Relaxed point defects in TiNb3Sn2C2 (P3m1)

Each is one defect in a periodic cell, named by the atoms that it adds and removes. Nearby atoms may have rearranged, and its site needn't be the most stable one. Unless it was free, the lattice is the bulk crystal's, which may come from another functional.

One interstitial Pd atom (C18Nb27PdSn18Ti9), relaxed in r2SCAN with the lattice free:
73
Lattice="-4.9119 -8.5076 0 0 17.0152 -0.0001 0 28.3586 -13.7579" pbc="T T T"
Sn -3.273 18.41 -11.503
Pd -3.273 20.8 -11.504
Sn -1.203 21.995 -11.503
Sn -3.273 24.602 -11.475
Sn -0.039 24.605 -11.466
Sn -4.892 27.406 -11.475
Sn -1.654 27.406 -11.475
Sn -3.273 30.206 -11.466
Sn -0.431 30.502 -11.503
Sn -1.595 33.112 -11.466
Nb -4.91 19.855 -9.174
Nb -1.636 19.855 -9.174
Nb -3.273 22.69 -9.174
Nb -4.88 14.2 -9.065
Nb -3.273 16.984 -9.065
Nb -4.907 25.528 -9.124
Nb -1.639 25.528 -9.124
Nb -3.273 28.359 -9.124
Nb -1.666 31.216 -9.065
C -1.627 17.989 -7.996
C -3.273 20.8 -8.019
C -0.015 20.78 -7.996
C -4.884 23.631 -7.996
C -1.662 23.631 -7.996
C -3.273 26.472 -7.996
C -0.007 26.496 -7.996
C -1.619 29.287 -7.996
C -3.273 15.128 -7.91
Nb -3.273 18.923 -6.861
Nb -4.898 21.738 -6.861
Nb -1.648 21.738 -6.861
Nb -4.907 10.4 -6.849
Nb -3.273 13.209 -6.82
Nb -1.611 16.088 -6.82
Nb -3.273 24.585 -6.849
Nb -0.024 24.596 -6.821
Nb -1.639 27.415 -6.849
Sn -3.273 5.68 -4.552
Sn -0.002 11.345 -4.552
Sn -1.632 19.852 -4.552
Sn -4.9 8.517 -4.529
Sn -1.646 8.517 -4.529
Sn -3.273 11.335 -4.529
Sn -4.909 14.184 -4.549
Sn -1.637 14.184 -4.549
Sn -3.273 17.017 -4.549
Nb -3.273 1.878 -2.259
Nb -1.621 4.738 -2.259
Nb -0.013 13.246 -2.26
Nb -4.908 -0.943 -2.225
Nb -3.273 7.575 -2.204
Nb -4.903 10.397 -2.204
Nb -1.643 10.397 -2.204
Nb -3.273 13.24 -2.225
Nb -1.638 16.072 -2.225
C -3.273 3.785 -1.167
C -4.903 -4.72 -1.085
C -3.273 -1.887 -1.084
C -4.911 0.941 -1.085
C -1.635 0.941 -1.085
C -1.629 6.625 -1.085
C -3.273 9.456 -1.06
C -1.643 12.296 -1.085
C -0.005 15.133 -1.085
Ti -4.907 -2.83 -0.057
Ti -3.273 0 -0.057
Ti -4.865 2.866 -0.111
Ti -1.681 2.866 -0.111
Ti -3.273 5.623 -0.111
Ti -1.639 14.185 -0.057
Ti -1.631 8.508 -0.014
Ti -3.273 11.353 -0.014
Ti -0.004 17.016 -0.014
